Relaxed structures: Fm-3m NaCl(100) on Pm-3m TlCl(100)

2 cells of NaCl(100) on 2 of TlCl(100), with [010] along [011]; the film is strained by −3.3% and −3.3% in the plane and +1.5% along its normal. The learned potential PET-MAD placed the film on the substrate, for up to three pairs of terminations. DFT then relaxed up to 6 Å on each side of the interface, with the rest of the substrate held and the rest of the film rigid, and the same atoms of each slab alone.

The interface (24 Cl, 14 Na and 10 Tl atoms), relaxed in r2SCAN+rVV10:
48
Lattice="3.7962 3.7962 0 -3.7962 3.7962 0 0 0 51.84" pbc="T T F"
Tl -3.793 3.794 6.767
Cl -1.891 1.905 8.261
Cl -1.9 5.69 8.26
Tl 0 3.799 9.948
Tl 3.794 3.797 10.483
Cl -1.898 1.898 12.158
Cl 1.898 1.898 12.158
Tl 0 0 14.056
Tl 0 3.796 14.056
Cl -1.898 1.898 15.954
Cl 1.898 1.898 15.954
Tl 0 0 17.852
Tl 0 3.796 17.852
Cl -1.896 5.678 19.75
Cl 1.897 5.685 19.75
Tl -0.005 3.776 21.439
Tl -0.008 7.569 21.962
Cl -1.884 5.644 23.62
Cl 1.903 5.686 23.62
Tl -0.021 3.764 25.04
Cl -0.986 1.793 28.056
Na -2.897 3.682 28.081
Cl -0.986 5.57 28.07
Na 0.935 3.679 28.256
Na -0.982 1.782 30.919
Cl -2.884 3.677 30.912
Na -0.982 5.571 30.926
Cl 0.919 3.676 30.97
Cl -0.982 1.778 33.757
Na -2.88 3.676 33.757
Na 0.916 3.676 33.757
Cl -0.982 5.574 33.757
Na -0.982 1.778 36.574
Cl -2.88 3.676 36.574
Cl 0.916 3.676 36.574
Na -0.982 5.574 36.574
Cl -0.982 1.778 39.39
Na -2.88 3.676 39.39
Na 0.916 3.676 39.39
Cl -0.982 5.574 39.39
Na -0.973 1.782 42.224
Cl -2.874 3.677 42.192
Cl 0.922 3.677 42.192
Na -0.973 5.578 42.224
Na -2.877 3.676 44.962
Na 0.92 3.676 44.962
Cl -0.978 1.777 45.081
Cl -0.978 5.573 45.081

The strained slab of Fm-3m NaCl(100) alone (14 Cl and 14 Na atoms), relaxed in r2SCAN+rVV10:
28
Lattice="3.7962 3.7962 0 -3.7962 3.7962 0 0 0 30.24" pbc="T T F"
Cl -0.975 1.77 6.62
Cl -0.976 5.567 6.617
Na -2.873 3.668 6.739
Na 0.921 3.669 6.742
Na -0.976 1.77 9.46
Cl -2.875 3.67 9.498
Cl 0.921 3.671 9.5
Na -0.978 5.567 9.456
Cl -0.977 1.769 12.299
Na -2.875 3.667 12.299
Na 0.921 3.667 12.299
Cl -0.977 5.565 12.299
Na -0.977 1.769 15.116
Cl -2.875 3.667 15.116
Cl 0.921 3.667 15.116
Na -0.977 5.565 15.116
Cl -0.977 1.769 17.932
Na -2.875 3.667 17.932
Na 0.921 3.667 17.932
Cl -0.977 5.565 17.932
Cl -2.869 3.669 20.734
Cl 0.927 3.669 20.734
Na -0.967 1.774 20.766
Na -0.968 5.57 20.766
Na -2.872 3.667 23.504
Na 0.925 3.667 23.504
Cl -0.973 1.768 23.623
Cl -0.973 5.564 23.623
